Relaxed surfaces of Mg5Pt3 (C2/m)

Miller indices refer to the conventional cell with roughly a = 5.5 Å, b = 14.5 Å, c = 7.6 Å, beta = 107.5°. A slab's termination, or an adsorbate's site, needn't be the most stable one. Unless it was free, the lattice is the bulk crystal's, which may come from another functional.

A (11-1) slab (30 Mg and 18 Pt atoms), relaxed in r2SCAN:
48
Lattice="7.7086 0 0 1.1629 7.8095 0 0 0 27.3527" pbc="T T F"
Mg 4.873 3.729 7.078
Mg 1.645 5.404 7.533
Pt 5.103 1.276 7.791
Mg 7.517 2.333 7.792
Mg 4.808 6.75 7.943
Pt 1.178 0.055 8.141
Pt 6.788 4.847 8.48
Mg 2.76 2.127 8.702
Pt 3.656 4.63 9.237
Mg 7.725 7.332 9.296
Pt 4.18 0.347 10.14
Mg 5.559 2.707 10.082
Mg 1.114 4.313 10.099
Pt 0.47 1.647 10.413
Mg 2.804 6.955 10.513
Mg 5.802 5.532 10.912
Mg 2.852 1.992 11.798
Pt 8.294 5.957 12.228
Mg 5.846 0.557 12.301
Mg 7.693 3.318 12.419
Pt 4.507 7.23 12.501
Mg 3.067 4.858 12.67
Pt 5.064 3.089 13.071
Mg 0.885 0.23 13.379
Mg 6.076 5.569 13.973
Pt 1.897 2.71 14.282
Mg 3.894 0.94 14.682
Mg 6.977 2.48 14.933
Pt 3.617 6.377 14.852
Mg 1.115 5.241 15.052
Pt 7.539 7.65 15.125
Mg 4.109 3.806 15.555
Mg 1.159 0.266 16.44
Mg 5.319 6.653 16.84
Pt 6.491 4.151 16.939
Pt 2.781 5.451 17.213
Mg 5.847 1.485 17.254
Mg 1.402 3.091 17.271
Pt 3.305 1.168 18.116
Mg 8.107 6.275 18.057
Mg 4.201 3.671 18.65
Pt 0.173 0.951 18.873
Pt 5.783 5.743 19.212
Mg 3.316 6.858 19.41
Mg 7.153 3.465 19.561
Pt 1.858 4.523 19.562
Mg 5.316 0.395 19.82
Mg 2.088 2.07 20.275

A (110) slab (30 Mg and 18 Pt atoms), relaxed in r2SCAN:
48
Lattice="7.4792 0 0 0.7705 7.67 0 0 0 28.2117" pbc="T T F"
Mg 1.195 7.564 7.187
Mg 4.715 1.529 7.747
Pt 1.558 5.178 8.022
Mg 3.931 6.2 7.994
Mg 7.768 2.888 8.09
Pt 5.343 3.963 8.433
Pt 2.226 0.977 8.728
Mg 6.76 6.045 9.021
Pt 6.778 0.838 9.434
Mg 3.051 3.435 9.548
Mg 2.004 6.589 10.303
Mg 4.26 0.485 10.367
Pt 0.691 4.246 10.42
Pt 4.528 5.532 10.732
Mg 5.781 3.063 10.846
Mg 1.251 1.67 11.261
Mg 6.868 5.889 12.132
Pt 3.709 2.159 12.428
Mg 2.404 4.559 12.526
Mg 4.058 7.192 12.811
Pt 7.465 3.372 12.88
Mg 6.111 1.056 13.152
Pt 1.47 6.984 13.545
Mg 5.038 4.088 13.888
Mg 1.67 1.816 14.323
Pt 6.009 6.591 14.667
Mg 0.598 4.849 15.06
Pt 6.723 2.532 15.332
Mg 3.421 6.383 15.401
Mg 4.304 1.346 15.685
Pt 3 3.746 15.784
Mg 7.32 0.016 16.079
Mg 5.458 4.234 16.951
Mg 0.927 2.842 17.366
Pt 2.181 0.373 17.479
Pt 6.018 1.659 17.792
Mg 2.449 5.42 17.845
Mg 5.475 6.985 17.909
Mg 3.657 2.47 18.664
Pt 7.409 5.067 18.778
Mg 8.198 7.529 19.191
Pt 4.482 4.928 19.483
Pt 1.366 1.942 19.778
Mg 6.419 3.017 20.122
Pt 5.15 0.726 20.19
Mg 3.548 7.374 20.218
Mg 1.993 4.375 20.464
Mg 6.284 6.011 21.025

A (112) slab (50 Mg and 30 Pt atoms), relaxed in r2SCAN with the first 30 atoms held:
80
Lattice="7.7086 0 0 3.14 14.1064 0 0 0 25.9673" pbc="T T F"
Pt 1.798 3.382 10.816
Mg 8.904 6.193 10.767
Mg 6.916 8.63 10.911
Mg 2.924 0.741 10.966
Mg 6.855 3.827 10.965
Pt 8.427 10.826 11.047
Pt 3.779 13.27 11.06
Pt 4.412 10.568 12.325
Pt 7.472 13.013 12.338
Mg 5.904 5.905 12.42
Mg 2.127 8.991 12.418
Mg 5.843 1.101 12.473
Mg 3.855 3.539 12.618
Pt 3.252 6.35 12.568
Mg 0.949 2.013 13.012
Mg 9.899 12.093 12.956
Mg 6.994 10.568 13.349
Pt 7.596 7.757 13.399
Mg 8.722 5.115 13.549
Mg 4.945 8.201 13.547
Mg 5.006 13.005 13.494
Pt 3.377 1.094 13.629
Pt 6.437 3.538 13.642
Pt 7.07 0.836 14.907
Pt 2.421 3.281 14.92
Mg 3.993 10.28 15.003
Mg 7.925 13.366 15.001
Mg 3.932 5.476 15.056
Mg 1.944 7.913 15.201
Pt 9.051 10.724 15.151
Pt 3.541 4.36 7.194
Mg 5.269 11.284 7.309
Mg 5.94 0.336 7.439
Pt 8.064 1.976 7.4
Mg 5.01 6.584 7.413
Mg 3.152 9.119 7.531
Pt 10.299 11.845 7.594
Mg 5.919 3.523 7.919
Mg 7.844 7.506 7.919
Mg 2.984 1.981 8.175
Pt 2.559 6.559 8.317
Mg 4.246 13.675 8.302
Mg 1.04 4.365 8.371
Mg 7.998 10.717 8.39
Pt 5.718 8.992 8.481
Pt 6.828 13.403 8.48
Pt 6.38 6.035 9.633
Pt 9.368 8.69 9.696
Mg 3.954 4.658 9.803
Mg 7.814 1.525 9.91
Pt 5.147 1.815 9.854
Mg 3.207 10.855 9.929
Mg 8.973 13.23 10.078
Mg 4.106 7.702 10.319
Mg 6.001 11.742 10.444
Mg 4.847 2.365 15.523
Mg 6.743 6.404 15.649
Mg 1.875 0.876 15.889
Mg 7.642 3.252 16.038
Pt 5.702 12.291 16.113
Mg 3.034 12.581 16.057
Mg 6.895 9.449 16.164
Pt 1.481 5.417 16.272
Pt 4.468 8.071 16.335
Pt 4.02 0.703 17.488
Pt 5.131 5.114 17.486
Mg 2.85 3.39 17.577
Mg 9.808 9.741 17.596
Mg 6.603 0.432 17.666
Pt 8.29 7.548 17.65
Mg 7.865 12.125 17.792
Mg 3.004 6.6 18.049
Mg 4.93 10.584 18.048
Pt 0.549 2.262 18.373
Mg 7.696 4.988 18.436
Mg 4.908 13.77 18.529
Mg 5.838 7.522 18.555
Pt 2.784 12.13 18.567
Mg 5.579 2.822 18.659
Pt 7.308 9.746 18.773

A (130) slab (30 Mg and 18 Pt atoms), relaxed in r2SCAN:
48
Lattice="7.4792 0 0 2.3116 10.6297 0 0 0 24.2975" pbc="T T F"
Mg 8.752 7.206 7.291
Mg 3.831 2.486 7.522
Mg 5.683 0.031 7.598
Pt 2.87 5.162 7.686
Mg 7.774 3.993 7.802
Mg 4.425 7.405 8.057
Pt 5.368 10.055 8.206
Mg 0.996 1.022 8.649
Pt 6.733 6.191 8.781
Pt 2.381 9.118 8.766
Pt 6.034 2.202 8.993
Pt 2.272 3.238 9.457
Mg 7.263 8.69 9.468
Mg 4.714 4.578 9.618
Mg 1.776 5.966 9.928
Mg 3.881 1.028 10.21
Mg 4.328 9.278 10.66
Mg 7.415 3.502 10.828
Mg 6.645 0.136 10.902
Pt 1.521 1.398 11.331
Mg 6.339 6.766 11.287
Pt 3.724 6.068 11.829
Pt 6.738 9.327 12.038
Mg 2.97 3.498 12.076
Mg 9.132 7.966 12.221
Pt 5.365 2.137 12.26
Pt 8.379 5.396 12.468
Mg 5.763 4.699 13.011
Pt 3.102 10.066 12.966
Mg 3.146 0.699 13.396
Mg 4.687 7.962 13.469
Mg 7.775 2.186 13.637
Mg 8.221 10.436 14.088
Mg 2.847 5.499 14.37
Mg 7.389 6.886 14.68
Mg 4.839 2.774 14.829
Pt 2.351 8.226 14.841
Pt 6.068 9.262 15.304
Pt 2.242 2.346 15.532
Pt 5.369 5.273 15.517
Mg 3.627 10.442 15.649
Pt 6.735 1.41 16.091
Mg 7.677 4.059 16.24
Mg 4.328 7.471 16.495
Pt 1.754 6.302 16.612
Mg 4.107 0.803 16.7
Mg 8.272 8.979 16.776
Mg 3.351 4.258 17.006

A (111) slab (30 Mg and 18 Pt atoms), relaxed in r2SCAN:
48
Lattice="7.7086 0 0 -2.6581 10.0687 0 0 0 24.7528" pbc="T T F"
Mg 2.318 1.925 7.444
Mg 5.041 6.377 7.636
Mg -0.595 8.74 7.705
Mg 1.608 4.987 7.845
Pt 4.142 3.728 7.867
Pt 4.504 9.088 8.134
Mg 5.874 1.568 8.191
Mg 2.193 7.947 8.836
Pt 0.368 2.999 9.039
Pt -0.323 6.54 8.996
Pt 3.614 0.344 9.145
Mg 0.968 0.481 9.643
Pt 3.473 5.649 9.62
Mg 5.91 4.351 9.846
Mg 2.996 2.985 10.147
Mg 5.094 7.68 10.34
Mg 1.02 5.331 10.871
Mg 5.638 0.041 11.007
Mg 0.193 8.489 11.019
Mg -0.001 2.24 11.543
Pt 2.639 7.418 11.494
Pt 5.011 2.826 12.018
Pt -2.137 9.714 12.121
Mg 4.127 5.368 12.28
Mg 2.834 1.135 12.473
Pt -1.269 6.858 12.632
Pt 1.95 3.677 12.734
Mg -0.746 4.263 13.21
Pt 1.664 9.154 13.259
Mg 1.323 6.462 13.746
Mg 4.11 8.082 13.734
Mg 5.941 1.172 13.882
Mg -0.791 8.891 14.413
Mg 3.965 3.518 14.606
Mg 1.051 2.152 14.906
Pt 3.488 0.854 15.133
Mg 5.993 6.022 15.109
Pt 3.347 6.159 15.608
Pt 6.593 3.504 15.713
Pt 4.625 10.032 15.757
Mg 2.11 8.625 15.917
Mg 1.087 4.935 16.562
Pt -0.201 7.484 16.619
Mg 5.353 1.516 16.907
Pt 2.819 2.775 16.886
Mg 4.897 7.832 17.047
Mg 1.92 0.126 17.117
Mg 4.643 4.578 17.308

A (151) slab (50 Mg and 30 Pt atoms), relaxed in r2SCAN:
80
Lattice="10.4137 0 0 -0.5754 11.8052 0 0 0 24.6711" pbc="T T F"
Mg 6.724 9.04 7.029
Mg 0.902 0.673 7.345
Pt 5.771 2.386 7.274
Mg 9.919 5.316 7.519
Mg 3.301 3.371 7.641
Mg 2.84 9.809 7.624
Mg 6.542 4.846 7.786
Pt 8.227 11.34 7.788
Mg 9.904 9.287 7.921
Mg 5.589 11.649 7.914
Pt 8.017 7.065 8.035
Pt 1.294 7.38 7.995
Pt 3.683 0.784 8.07
Mg 3.937 6.975 8.154
Mg 8.286 2.277 8.371
Pt 0.614 3.083 8.387
Pt 4.959 9.192 9.125
Pt 1.277 11.026 9.324
Mg 1.9 5.247 9.432
Pt 4.528 4.813 9.604
Mg 7.493 9.61 9.685
Mg 5.505 2.262 9.816
Mg 9.924 0.391 10.056
Mg 2.233 1.827 10.113
Mg 6.329 6.783 10.112
Mg 9.593 6.991 10.077
Pt 7.497 4.267 10.285
Mg 1.923 8.528 10.253
Pt 7.205 0.216 10.428
Mg 3.79 11.297 10.408
Mg 10.143 3.886 10.717
Pt 9.884 9.611 10.721
Mg 3.572 6.426 11.636
Pt 0.912 6.079 11.815
Pt 7.875 8.126 11.842
Mg 8.223 2.243 11.866
Mg 5.341 9.197 12.005
Mg 1.175 11.048 12.11
Mg 5.58 4.036 12.161
Pt 0.418 1.688 12.271
Pt 3.517 1.27 12.4
Mg 8.193 10.727 12.51
Mg 2.185 3.715 12.561
Mg 8.433 5.566 12.666
Mg 6.126 0.715 12.805
Pt 5.898 6.637 12.829
Pt 2.448 8.684 12.856
Mg -0.212 8.338 13.035
Pt 3.89 5.153 13.95
Mg 3.631 10.877 13.954
Pt 7.144 2.742 14.243
Mg 9.983 3.466 14.263
Mg 1.437 6.235 14.418
Pt 6.276 10.497 14.386
Mg 1.702 1.131 14.558
Mg 4.425 2.567 14.615
Mg 4.181 7.772 14.594
Mg 7.445 7.98 14.559
Mg 8.844 0.696 14.855
Mg 6.281 5.154 14.986
Pt 9.245 9.95 15.067
Mg 1.46 9.516 15.239
Pt 2.083 3.737 15.347
Pt 8.815 5.571 15.546
Mg 6.063 0.681 16.3
Pt 2.746 11.681 16.284
Mg 9.837 7.788 16.517
Pt 0.253 2.174 16.602
Pt 5.756 7.698 16.636
Pt 2.066 7.383 16.676
Mg 8.185 3.115 16.757
Mg 3.87 5.476 16.75
Pt 5.546 3.423 16.883
Mg 7.231 9.917 16.886
Mg 0.519 4.954 17.047
Mg 0.059 11.393 17.03
Mg 3.854 9.447 17.152
Mg 3.033 2.285 17.326
Pt 8.578 0.573 17.397
Mg 7.049 5.723 17.643

A (132) slab (50 Mg and 30 Pt atoms), relaxed in r2SCAN:
80
Lattice="10.8781 0 0 1.1655 11.204 0 0 0 24.8349" pbc="T T F"
Mg 1.697 5.689 7.135
Pt 10.745 0.743 7.202
Mg 5.9 2.348 7.326
Mg 9.276 10.935 7.539
Pt 3.24 3.366 7.717
Mg 8.518 4.881 7.751
Mg 5.053 9.115 7.803
Mg 1.429 9.524 7.896
Mg 0.506 3.123 8.018
Pt 7.04 7.181 7.97
Pt 8.715 2.245 8.065
Mg 4.999 5.433 8.065
Mg 2.45 0.757 8.238
Mg 9.699 7.564 8.234
Pt 3.067 7.472 8.345
Pt 5.19 0.135 8.515
Pt 10.786 5.405 9.227
Pt 6.793 3.649 9.383
Mg 7.617 9.202 9.514
Mg 2.539 4.968 9.709
Pt 10.205 9.698 9.722
Mg 10.5 0.789 9.798
Mg 7.273 1.036 10.027
Mg 4.333 2.426 9.992
Pt 3.112 9.843 9.998
Mg 7.323 6.108 10.308
Mg 1.222 7.764 10.272
Mg 4.699 7.597 10.375
Mg 9.274 3.508 10.508
Pt 1.112 2.961 10.714
Pt 4.924 4.948 10.818
Mg 5.547 10.544 10.908
Mg 2.137 0.72 11.692
Mg 9.327 7.905 11.672
Pt 2.865 6.368 11.926
Pt 6.687 8.347 11.94
Mg 6.588 3.316 12.111
Mg 11.245 5.196 12.1
Pt 8.759 1.441 12.23
Mg 11.348 10.317 12.234
Pt 4.592 1.466 12.605
Mg 3.168 3.794 12.601
Mg 3.27 8.914 12.735
Mg 7.928 10.794 12.724
Pt 7.829 5.763 12.895
Pt 11.651 7.743 12.909
Mg 0.335 2.187 13.143
Mg 5.189 6.206 13.163
Mg 8.969 3.567 13.927
Pt 9.591 9.162 14.017
Pt 2.526 11.149 14.121
Mg 5.242 10.602 14.327
Mg 9.817 6.514 14.46
Mg 7.193 8.003 14.527
Mg 2.416 6.347 14.563
Mg 9.017 0.481 14.843
Mg 6.078 1.87 14.807
Pt 0.526 4.268 14.837
Mg 2.851 2.118 15.037
Pt 4.311 4.413 15.113
Mg 1.099 9.142 15.126
Mg 6.899 4.909 15.321
Pt 7.722 10.461 15.452
Pt 3.73 8.706 15.608
Pt 8.161 2.772 16.32
Pt 11.449 6.638 16.49
Mg 10.9 2.149 16.597
Mg 4.817 6.547 16.601
Pt 4.635 0.661 16.769
Mg 9.517 8.677 16.77
Mg 3.132 10.987 16.817
Mg 2.209 4.586 16.939
Pt 7.475 6.93 16.865
Mg 9.463 4.996 17.032
Mg 5.998 9.23 17.084
Pt 11.276 10.745 17.118
Mg 5.24 3.176 17.296
Mg 7.451 0.559 17.508
Pt 2.605 2.164 17.632
Mg 1.94 8.421 17.7

A (150) slab (50 Mg and 30 Pt atoms), relaxed in r2SCAN:
80
Lattice="7.4792 0 0 -3.6265 14.8765 0 0 0 25.9501" pbc="T T F"
Mg 4.937 3.606 7.349
Pt 3.13 10.829 7.339
Mg 1.485 0.129 7.447
Mg 4.654 8.568 7.535
Pt 0.011 13.397 7.499
Mg 2.886 5.928 7.582
Pt 2.346 2.772 7.787
Mg -0.129 7.527 8.132
Mg -2.046 11.806 8.09
Pt 6.854 1.697 8.228
Mg 2.606 13.34 8.249
Mg 4.304 1.024 8.269
Mg 0.204 4.298 8.427
Pt 2.246 8.557 8.453
Mg 0.734 10.867 8.515
Pt 5.335 5.896 8.553
Pt -1.385 9.411 9.6
Pt 1.503 6.275 9.759
Mg 3.2 4.079 9.926
Mg 3.566 10.467 9.925
Mg -0.356 13.914 9.947
Mg 1.312 1.608 10.043
Mg 3.902 7.4 10.345
Pt -2.973 13.148 10.258
Mg 5.915 2.949 10.476
Pt 1.665 12.253 10.732
Mg 0.972 8.723 10.86
Mg 2.5 14.846 10.914
Mg -0.925 6.148 11.012
Pt 3.786 1.408 11.062
Pt 0.767 4.059 11.102
Mg -0.932 11.528 11.116
Pt 4.506 4.572 12.218
Mg -1.882 9.225 12.31
Pt 0.003 1.759 12.367
Mg 2.124 5.934 12.434
Mg 3.649 11.901 12.548
Mg -1.958 14.505 12.476
Pt 3.009 8.534 12.713
Mg 2.374 2.856 12.881
Mg 0.708 13.244 13.069
Pt 0.073 7.567 13.237
Mg -0.566 4.199 13.402
Mg 5.04 1.596 13.474
Mg 0.958 10.167 13.516
Mg 4.964 6.875 13.64
Pt 3.079 14.341 13.584
Pt -1.423 11.528 13.732
Mg 4.014 4.572 14.834
Pt 2.316 12.042 14.848
Mg 4.007 9.953 14.938
Pt -0.703 14.693 14.888
Mg 0.582 1.254 15.036
Mg 2.111 7.378 15.09
Pt 1.417 3.847 15.218
Mg -2.833 13.151 15.475
Mg -0.82 8.7 15.605
Pt 6.055 2.953 15.692
Mg 1.77 14.493 15.907
Mg 3.439 2.187 16.003
Mg -0.484 5.633 16.025
Mg -0.118 12.021 16.024
Pt 1.579 9.825 16.191
Pt 4.467 6.69 16.35
Mg 2.348 5.234 17.435
Pt -2.253 10.205 17.397
Pt 0.836 7.543 17.497
Mg 2.878 11.803 17.523
Mg 2.404 0.2 17.681
Mg 0.476 2.761 17.702
Pt 3.708 14.403 17.722
Mg 3.211 8.573 17.818
Mg 5.128 4.294 17.86
Pt 0.736 13.328 18.163
Mg -1.572 7.532 18.415
Mg 0.196 10.172 18.368
Mg 5.224 1.095 18.503
Pt 3.071 2.704 18.452
Pt -0.048 5.272 18.611
Mg -1.854 12.494 18.601

A (13-1) slab (40 Mg and 24 Pt atoms), relaxed in r2SCAN:
64
Lattice="7.8957 0 0 -3.4061 10.3311 0 0 0 28.3427" pbc="T T F"
Mg 1.004 9.261 7.242
Mg 2.905 6.885 7.882
Mg -1.892 8.642 7.875
Pt 3.399 9.498 8.05
Mg 0.924 4.674 8.204
Pt 3.621 4.368 8.414
Pt 0.258 7.189 8.727
Mg 5.391 1.427 8.853
Mg 5.983 5.506 8.999
Pt -0.294 10.261 9.303
Mg 2.259 2.515 9.567
Pt -0.411 2.885 9.806
Pt 4.537 7.778 9.812
Mg 0.386 0.198 10.023
Mg 1.995 8.781 10.235
Mg 3.167 5.612 10.629
Mg -0.89 8.252 10.977
Mg 5.189 3.406 11.191
Mg 0.256 5.102 11.202
Pt 6.017 0.796 11.561
Pt 5.63 6.06 11.611
Mg 3.255 0.976 11.706
Pt 2.634 3.526 12.264
Mg 0.302 2.172 12.371
Mg 4.156 8.211 12.427
Pt 1.776 6.856 12.595
Mg 1.232 9.446 13.199
Pt -1.16 4.288 13.329
Pt -1.483 9.529 13.332
Mg 4.221 5.195 13.742
Mg -0.747 6.904 13.711
Mg 5.432 2.061 13.989
Mg 1.328 4.742 14.354
Mg 2.539 1.608 14.601
Mg 4.101 10.23 14.631
Pt 0.024 2.515 15.014
Pt 4.838 7.605 15.011
Mg 2.122 7.689 15.144
Pt 1.578 10.279 15.748
Mg -0.802 8.923 15.915
Mg -1.437 4.631 15.971
Pt 4.127 3.278 16.079
Mg 3.506 5.827 16.636
Pt 1.13 0.743 16.732
Pt 0.743 6.007 16.782
Mg 6.504 1.701 17.141
Mg 1.571 3.397 17.152
Mg 4.244 8.882 17.366
Mg 3.593 1.191 17.713
Mg 1.359 8.354 18.108
Mg -1.521 6.605 18.32
Pt -0.724 3.918 18.536
Pt -1.183 9.356 18.531
Mg 4.501 4.288 18.776
Pt 3.648 6.873 19.04
Mg 0.777 1.298 19.344
Mg 1.37 5.376 19.49
Pt 3.096 9.945 19.615
Pt 3.14 2.435 19.929
Mg 5.837 2.129 20.139
Pt -0.045 7.637 20.293
Mg -2.649 8.492 20.468
Mg 0.449 10.25 20.461
Mg 2.351 7.873 21.101

A (11-2) slab (40 Mg and 24 Pt atoms), relaxed in r2SCAN:
64
Lattice="7.7086 0 0 3.0735 10.8724 0 0 0 27.2651" pbc="T T F"
Mg 4.462 6.855 7.312
Mg 6.854 1.948 7.472
Pt 5.988 4.741 7.649
Mg 3.254 3.555 7.664
Mg 4.087 10.41 7.661
Pt 9.174 10.113 8.073
Mg 7.553 6.929 8.292
Mg 3.817 0.519 8.517
Pt 2.304 5.806 8.678
Pt 1.433 1.797 8.9
Pt 5.556 8.634 9.023
Pt 5.198 2.807 9.303
Mg 2.919 8.384 9.386
Mg 7.8 4.094 9.573
Mg 4.842 5.546 9.841
Mg 6.747 0.646 10.153
Mg 7.807 9.206 10.517
Mg 2.878 3.339 10.62
Mg 4.883 10.688 10.79
Pt 4.286 1.008 11.12
Mg 1.834 6.452 11.107
Pt 6.924 5.799 11.595
Pt 0.651 2.207 11.658
Mg 5.034 7.787 11.784
Mg 5.774 3.157 11.956
Pt 10.164 8.87 12.025
Pt 3.884 5.138 12.352
Pt 6.431 9.92 12.783
Mg 8.902 4.559 12.973
Mg 5.812 0.085 13.137
Mg 2.846 1.692 13.215
Mg 7.931 7.762 13.348
Mg 4.014 10.164 13.917
Mg 6.026 5.362 14.05
Mg 3.059 6.97 14.129
Mg 7.678 2.495 14.292
Pt 5.514 8.007 14.482
Pt 4.988 1.917 14.913
Pt 9.49 9.057 15.24
Mg 3.097 3.898 15.309
Mg 6.911 10.14 15.481
Pt 8.22 4.848 15.608
Pt 1.948 1.255 15.67
Pt 4.585 6.046 16.145
Mg 7.037 0.602 16.158
Mg 7.062 7.239 16.476
Mg 5.994 3.715 16.645
Mg 4.138 8.721 16.748
Mg 2.125 6.408 17.112
Mg 4.03 1.508 17.424
Mg 1.072 2.96 17.692
Mg 9.026 9.543 17.879
Pt 3.674 4.247 17.962
Pt 6.389 9.293 18.242
Pt 7.438 5.257 18.365
Pt 6.568 1.248 18.587
Mg 5.055 6.535 18.749
Mg 1.318 0.125 18.973
Pt 2.771 7.814 19.192
Pt 2.883 2.313 19.617
Mg 5.617 3.5 19.601
Mg 7.858 7.516 19.605
Mg 2.017 5.106 19.793
Mg 4.409 0.2 19.953

A (131) slab (40 Mg and 24 Pt atoms), relaxed in r2SCAN with the first 24 atoms held:
64
Lattice="10.1899 0 0 4.6098 9.3378 0 0 0 26.1293" pbc="T T F"
Pt 9.19 6.045 11.016
Mg 8.155 8.603 11.217
Mg 4.801 2.286 11.489
Pt 2.527 3.783 11.538
Mg 7.69 3.829 11.484
Mg 4.651 5.426 11.664
Mg 13.257 8.403 11.904
Pt 9.343 1.836 12.224
Pt 5.743 8.002 12.328
Mg 1.829 1.436 12.648
Mg 10.435 4.412 12.887
Pt 12.559 6.055 13.013
Mg 7.396 6.009 13.067
Mg 10.285 7.552 13.063
Mg 6.931 1.235 13.334
Pt 5.896 3.793 13.535
Pt 4.266 1.251 13.967
Mg 3.231 3.809 14.169
Mg 4.487 6.83 14.44
Mg 7.376 8.373 14.436
Pt 12.403 8.327 14.489
Mg 9.917 0.632 14.616
Mg 8.333 3.609 14.855
Pt 9.029 6.38 15.175
Mg 5.194 8.143 7.488
Mg 1.569 2.006 7.649
Pt 9.383 1.08 8.113
Mg 8.49 3.674 8.141
Pt 11.001 4.691 8.227
Mg 12.448 8.258 8.405
Mg 9.51 6.975 8.511
Pt 7.477 8.685 8.557
Mg 5.031 1.029 8.689
Mg 3.53 4.278 8.983
Pt 6.121 3.504 9.429
Mg 6.733 6.246 9.56
Pt 4.147 6.984 9.649
Pt 2.776 1.672 9.931
Mg 0.617 0.099 10.117
Mg 7.695 1.361 10.092
Mg 10.543 3.092 10.177
Mg 11.812 6.064 10.399
Pt 10.745 8.578 10.436
Pt 10.983 3.383 15.507
Mg 11.737 6.015 15.639
Mg 10.077 9.002 15.724
Pt 7.687 1.235 16.013
Mg 2.422 1.294 16.005
Mg 5.424 2.757 15.995
Mg 6.67 5.787 16.374
Pt 5.612 8.369 16.46
Pt 4.04 5.863 17.011
Mg 13.194 8.318 17.021
Mg 9.87 1.862 17.368
Mg 2.554 3.732 17.462
Mg 9.62 5.074 17.535
Pt 7.564 3.385 17.571
Pt 10.69 7.512 17.757
Mg 8.026 8.16 17.81
Pt 4.089 1.644 17.964
Mg 6.52 0.863 18.371
Mg 5.265 4.137 18.692
Pt 7.431 5.723 18.834
Mg 12.567 6.307 19.004

A (001) slab (40 Mg and 24 Pt atoms), relaxed in r2SCAN:
64
Lattice="7.7086 0 0 3.8211 10.1597 0 0 0 28.8592" pbc="T T F"
Mg 8.533 2.336 7.468
Pt 3.381 2.929 7.581
Pt 7.062 4.496 7.584
Mg 9.628 5.106 7.55
Mg 2.814 0.472 8.703
Mg 5.728 2.227 8.686
Mg 4.7 5.169 8.711
Mg 7.648 6.909 8.744
Pt 7.957 0.858 9.567
Pt 2.543 6.623 9.65
Mg 4.653 8.33 9.784
Mg 9.654 9.289 9.77
Mg 2.762 3.183 10.034
Mg 7.634 4.177 10.032
Pt 7.139 8.762 10.567
Pt 4.351 1.105 10.771
Pt 6.065 6.248 10.783
Pt 5.198 3.677 10.939
Mg 1.842 0.597 11.772
Mg 6.766 1.673 11.838
Mg 8.566 6.716 11.787
Mg 3.647 5.626 11.941
Pt 10.839 8.375 12.101
Pt 8.966 3.456 12.162
Mg 3.776 2.611 12.95
Mg 5.722 7.891 12.862
Mg 8.502 9.583 12.888
Mg 6.574 4.699 12.99
Mg 11.301 9.934 14.299
Pt 6.06 2.231 14.373
Mg 9.341 4.883 14.371
Pt 7.847 7.125 14.428
Pt 6.341 10.103 14.431
Mg 1.026 2.185 14.488
Pt 4.307 4.837 14.486
Mg 2.887 7.294 14.56
Mg 3.792 2.369 15.87
Mg 6.59 4.457 15.909
Mg 5.686 7.645 15.971
Mg 8.465 9.337 15.997
Pt 1.401 3.612 16.697
Pt 3.348 8.852 16.759
Mg 6.719 1.442 16.918
Mg 3.601 5.394 17.021
Mg 1.801 0.352 17.072
Mg 8.525 6.47 17.088
Pt 5.169 3.391 17.92
Pt 4.302 0.82 18.076
Pt 6.016 5.963 18.088
Pt 7.049 8.466 18.292
Mg 2.732 2.89 18.828
Mg 7.605 3.884 18.826
Mg 4.534 7.939 19.09
Mg 9.535 8.897 19.076
Pt 7.823 0.444 19.209
Pt 2.41 6.21 19.292
Mg 2.719 0.159 20.116
Mg 5.667 1.899 20.149
Mg 4.639 4.841 20.173
Mg 7.553 6.596 20.157
Mg 0.738 1.961 21.309
Pt 3.305 2.571 21.275
Pt 6.986 4.139 21.278
Mg 1.834 4.732 21.391

A (010) slab (40 Mg and 24 Pt atoms), relaxed in r2SCAN:
64
Lattice="7.8957 0 0 3.3541 9.8588 0 0 0 28.7504" pbc="T T F"
Mg 3.292 1.373 7.388
Mg 7.958 8.486 7.388
Pt 5.9 0.849 7.518
Pt 5.35 9.009 7.518
Mg 8.264 1.465 8.574
Mg 2.986 8.394 8.574
Mg 5.165 3.105 8.717
Mg 6.084 6.754 8.717
Pt 2.525 2.775 9.518
Pt 8.725 7.083 9.518
Mg 8.184 4.472 9.714
Mg 3.066 5.386 9.714
Mg 5.445 0.186 9.945
Mg 5.805 9.673 9.945
Pt 5.625 4.929 10.548
Pt 6.784 2.458 10.71
Pt 4.465 7.401 10.71
Pt 0 0 10.882
Mg 4.237 2.833 11.685
Mg 7.012 7.025 11.685
Mg 1.344 2.101 11.851
Mg 9.905 7.758 11.851
Pt 1.677 4.929 12.048
Pt 3.948 0 12.097
Mg 7.061 4.149 12.803
Mg 4.189 5.71 12.803
Mg 6.368 0.963 12.901
Mg 4.881 8.896 12.901
Pt 0.774 1.259 14.375
Mg 3.466 1.285 14.375
Pt 4.923 3.519 14.375
Mg 2.165 3.663 14.375
Mg 9.084 6.196 14.375
Pt 6.327 6.339 14.375
Mg 7.784 8.574 14.375
Pt 10.476 8.6 14.375
Mg 6.368 0.963 15.849
Mg 4.881 8.896 15.849
Mg 7.061 4.149 15.947
Mg 4.189 5.71 15.947
Pt 3.948 0 16.653
Pt 1.677 4.929 16.702
Mg 1.344 2.101 16.9
Mg 9.905 7.758 16.9
Mg 4.237 2.833 17.065
Mg 7.012 7.025 17.065
Pt 0 0 17.869
Pt 6.784 2.458 18.041
Pt 4.465 7.401 18.041
Pt 5.625 4.929 18.203
Mg 5.445 0.186 18.805
Mg 5.805 9.673 18.805
Mg 8.184 4.472 19.036
Mg 3.066 5.386 19.036
Pt 2.525 2.775 19.233
Pt 8.725 7.083 19.233
Mg 5.165 3.105 20.033
Mg 6.084 6.754 20.033
Mg 8.264 1.465 20.176
Mg 2.986 8.394 20.176
Pt 5.9 0.849 21.232
Pt 5.35 9.009 21.232
Mg 3.292 1.373 21.363
Mg 7.958 8.486 21.363
